Relaxed structures: R-3m KLaO2(0001) on Pmn21 Cu2CdGeS4(010)

4 cells of KLaO2(0001) on 1 of Cu2CdGeS4(010), with [1-100] along [001]; the film is strained by +3.5% and −2.1% in the plane and −0.3% along its normal. The learned potential PET-MAD placed the film on the substrate, for up to three pairs of terminations. DFT then relaxed up to 6 Å on each side of the interface, with the rest of the substrate held and the rest of the film rigid, and the same atoms of each slab alone.

The interface (8 Cd, 16 Cu, 8 Ge, 12 K, 12 La, 24 O and 32 S atoms), relaxed in r2SCAN+rVV10:
112
Lattice="6.2783 0 0 0 7.665 0 0 0 57.6" pbc="T T F"
S 0.836 1.771 6.66
S 0.841 5.896 6.662
Cu 2.91 1.886 7.407
Cu 2.912 5.775 7.41
S 4.072 7.663 7.519
Ge 0.054 0 7.748
Cd 0.108 3.834 7.924
S 3.81 3.831 8.015
S 0.63 0.004 9.947
Cd 3.18 7.664 9.951
Ge 3.174 3.832 10.172
S 0.943 3.834 10.334
Cu 0.029 1.886 11.082
Cu 0.028 5.787 11.08
S 4.032 2.065 11.219
S 4.032 5.601 11.219
S 0.893 1.768 13.213
S 0.893 5.897 13.213
Cu 3.161 1.925 13.351
Cu 3.161 5.74 13.351
S 4.102 0 14.132
Ge 0.063 0 14.308
Cd 0.047 3.833 14.447
S 3.785 3.833 14.467
S 0.645 0 16.475
Cd 3.186 0 16.495
Ge 3.202 3.833 16.634
S 0.962 3.833 16.81
Cu 0.022 1.908 17.591
Cu 0.022 5.757 17.591
S 4.032 2.065 17.729
S 4.032 5.601 17.729
S 0.893 1.768 19.723
S 0.893 5.897 19.723
Cu 3.161 1.925 19.86
Cu 3.161 5.74 19.86
S 4.102 0 20.641
Ge 0.063 0 20.817
Cd 0.047 3.833 20.956
S 3.785 3.833 20.976
S 0.645 0 22.984
Cd 3.186 0 23.004
Ge 3.202 3.833 23.143
S 0.962 3.833 23.319
Cu 0.022 1.908 24.1
Cu 0.022 5.757 24.1
S 4.032 2.065 24.238
S 4.032 5.601 24.238
S 0.891 1.798 26.228
S 0.891 5.866 26.228
Cu 3.16 1.938 26.366
Cu 3.16 5.725 26.366
S 4.069 -0.001 27.135
Ge 0.045 7.664 27.275
Cd 0.015 3.832 27.49
S 3.755 3.832 27.503
S 0.684 7.663 29.476
Cd 3.236 7.664 29.52
Ge 3.21 3.831 29.704
S 0.931 3.831 29.923
Cu 6.06 1.951 30.044
Cu 6.06 5.711 30.044
S 3.985 2.045 30.806
S 3.985 5.617 30.806
K 5.733 3.826 33.09
K 5.726 7.659 33.078
O 0.55 1.902 34.638
O 0.55 5.749 34.638
O 3.925 3.825 34.902
O 3.928 7.658 34.883
La 1.737 3.825 35.767
La 1.736 7.657 35.767
La 4.865 1.909 36.036
La 4.865 5.742 36.035
O 2.689 1.908 37.047
O 2.689 5.742 37.047
O 5.987 3.825 37.162
O 5.983 7.657 37.164
K 0.693 1.908 38.972
K 3.832 3.824 38.972
K 0.693 5.741 38.972
K 3.832 7.657 38.972
O 4.888 1.908 40.855
O 1.749 3.825 40.855
O 4.888 5.741 40.855
O 1.749 7.657 40.855
La 2.786 1.908 42.045
La 5.925 3.824 42.045
La 2.786 5.74 42.045
La 5.925 7.657 42.045
O 0.683 1.907 43.234
O 3.822 3.824 43.234
O 0.683 5.74 43.234
O 3.822 7.656 43.234
K 4.878 1.908 45.118
K 1.739 3.824 45.118
K 4.878 5.741 45.118
K 1.739 7.657 45.118
O 5.875 3.821 46.941
O 5.875 7.654 46.941
O 2.86 1.903 47.027
O 2.86 5.736 47.027
La 0.699 1.905 48.078
La 0.699 5.737 48.078
La 3.822 3.82 48.299
La 3.822 7.653 48.299
O 1.651 3.82 49.238
O 1.651 7.652 49.238
O 4.981 1.906 49.448
O 4.981 5.738 49.448
K 6.065 3.823 51.003
K 6.065 7.655 51.003

The strained slab of R-3m KLaO2(0001) alone (12 K, 12 La and 24 O atoms), relaxed in r2SCAN+rVV10:
48
Lattice="6.2783 0 0 0 7.665 0 0 0 32" pbc="T T F"
K 5.734 3.822 7.078
K 5.732 7.654 7.078
O 0.527 1.905 8.556
O 0.526 5.738 8.556
O 3.907 3.822 8.812
O 3.907 7.654 8.813
La 1.721 3.822 9.733
La 1.721 7.655 9.733
La 4.845 1.906 9.986
La 4.845 5.738 9.986
O 2.661 1.906 10.99
O 2.661 5.738 10.99
O 5.956 3.822 11.104
O 5.956 7.654 11.104
K 0.668 1.905 12.93
K 3.807 3.821 12.93
K 0.668 5.737 12.93
K 3.807 7.654 12.93
O 4.864 1.905 14.813
O 1.725 3.821 14.813
O 4.864 5.738 14.813
O 1.725 7.654 14.813
La 2.761 1.905 16.003
La 5.9 3.821 16.003
La 2.761 5.737 16.003
La 5.9 7.653 16.003
O 0.658 1.904 17.192
O 3.797 3.82 17.192
O 0.658 5.737 17.192
O 3.797 7.653 17.192
K 4.853 1.905 19.076
K 1.714 3.821 19.076
K 4.853 5.737 19.076
K 1.714 7.654 19.076
O 5.851 3.818 20.899
O 5.851 7.65 20.899
O 2.835 1.9 20.985
O 2.835 5.733 20.985
La 0.674 1.901 22.036
La 0.674 5.734 22.036
La 3.797 3.817 22.257
La 3.797 7.65 22.257
O 1.627 3.817 23.196
O 1.627 7.649 23.196
O 4.957 1.902 23.406
O 4.957 5.735 23.406
K 6.041 3.82 24.961
K 6.041 7.652 24.961
